Relaxed surfaces of KCu2Sb (P-3m1)

Miller indices refer to the conventional cell with roughly a = 4.4 Å, c = 13.2 Å. A slab's termination, or an adsorbate's site, needn't be the most stable one. Unless it was free, the lattice is the bulk crystal's, which may come from another functional.

A (0001) slab (4 Cu, 2 K and 2 Sb atoms), relaxed in r2SCAN+rVV10:
8
Lattice="4.2778 0 0 -2.1389 3.7046 0 0 0 24.4315" pbc="T T F"
K 0 2.47 7.852
Sb 2.139 1.235 10.204
Cu 0 0 10.949
Cu 0 2.47 11.552
Cu 2.139 1.235 12.879
Cu 0 0 13.482
Sb 0 2.47 14.228
K 2.139 1.235 16.58
